Relaxed crystal structures

CuFeInO4 (Cm), relaxed in r2SCAN+U:
{"group": "Cm", "cell": {"a": 5.738, "b": 3.489, "c": 8.365, "beta": 101.54}, "sites": [["Cu", "2a", 0, 0, 0], ["Fe", "2a", 0.4439, 0, 0.2756], ["In", "2a", 0.2286, 0, 0.6473], ["O", "2a", 0.1034, 0, 0.261], ["O", "2a", 0.3933, 0, 0.0359], ["O", "2a", 0.5222, 0, 0.5142], ["O", "2a", 0.9255, 0, 0.7631]]}

NaCuFe2O4 (P-3m1), relaxed in r2SCAN+U:
{"group": "P-3m1", "cell": {"a": 3.032, "c": 11.071}, "sites": [["Cu", "1a", 0, 0, 0], ["Na", "1b", 0, 0, 0.5], ["Fe", "2d", "1/3", "2/3", 0.2585], ["O", "2c", 0, 0, 0.165], ["O", "2d", "2/3", "1/3", 0.3568]]}

KCuFe2O4 (P-3m1), relaxed in r2SCAN+U:
{"group": "P-3m1", "cell": {"a": 3.072, "c": 11.743}, "sites": [["Cu", "1a", 0, 0, 0], ["K", "1b", 0, 0, 0.5], ["Fe", "2d", "1/3", "2/3", 0.242], ["O", "2c", 0, 0, 0.1554], ["O", "2d", "2/3", "1/3", 0.3333]]}

NaAgCuFeO4 (P3m1), relaxed in r2SCAN+U:
{"group": "P3m1", "cell": {"a": 3.005, "c": 11.478}, "sites": [["Ag", "1a", 0, 0, 0], ["O", "1a", 0, 0, 0.1799], ["Cu", "1b", "1/3", "2/3", 0.2663], ["O", "1c", "2/3", "1/3", 0.3569], ["Na", "1a", 0, 0, 0.4925], ["O", "1b", "1/3", "2/3", 0.6315], ["Fe", "1c", "2/3", "1/3", 0.7271], ["O", "1a", 0, 0, 0.8181]]}

Na2CuFeO4 (P-1), relaxed in r2SCAN+U:
{"group": "P-1", "cell": {"a": 5.134, "b": 3.165, "c": 5.497, "alpha": 92.12, "beta": 104.87, "gamma": 96.34}, "sites": [["Cu", "1a", 0, 0, 0], ["Fe", "1e", 0.5, 0.5, 0], ["Na", "1g", 0, 0.5, 0.5], ["Na", "1f", 0.5, 0, 0.5], ["O", "2i", 0.2525, 0.4053, 0.2174], ["O", "2i", 0.7441, 0.0183, 0.1888]]}

Na2CuFeO4 (I-4), relaxed in r2SCAN+U:
{"group": "I-4", "cell": {"a": 5.536, "c": 6.171}, "sites": [["Cu", "2a", 0, 0, 0], ["Na", "2b", 0, 0, 0.5], ["Fe", "2c", 0, 0.5, 0.25], ["Na", "2d", 0, 0.5, 0.75], ["O", "8g", 0.1609, 0.2805, 0.067]]}
